Relaxed structures: Fm-3m Au(111) on P6/mmm TiB2(10-11)

5 cells of Au(111) on 3 of TiB2(10-11), with [10-1] along [1-210]; the film is strained by +4.1% and −1.1% in the plane and −2.0% along its normal. The learned potential PET-MAD placed the film on the substrate, for up to three pairs of terminations. DFT then relaxed up to 6 Å on each side of the interface, with the rest of the substrate held and the rest of the film rigid, and the same atoms of each slab alone.

The strained slab of Fm-3m Au(111) alone (Au25), relaxed in r2SCAN+rVV10:
25
Lattice="3.0264 0 0 -1.5132 12.4531 0 0 0 22.4" pbc="T T F"
Au 2.388 0.276 6.549
Au 0.876 2.766 6.549
Au -0.638 5.258 6.549
Au 0.874 7.749 6.549
Au -0.639 10.239 6.549
Au 2.38 1.985 8.89
Au 0.867 4.475 8.89
Au -0.647 6.966 8.89
Au 0.866 9.457 8.89
Au -0.647 11.947 8.89
Au 0.852 1.212 11.199
Au 2.366 3.702 11.199
Au 0.852 6.193 11.199
Au -0.661 8.683 11.199
Au 0.852 11.174 11.199
Au 2.367 0.403 13.515
Au 0.854 2.894 13.515
Au 2.367 5.384 13.515
Au 0.854 7.875 13.515
Au -0.66 10.365 13.515
Au 2.368 2.076 15.885
Au 0.855 4.567 15.885
Au -0.658 7.057 15.885
Au 0.855 9.548 15.885
Au -0.658 12.039 15.885
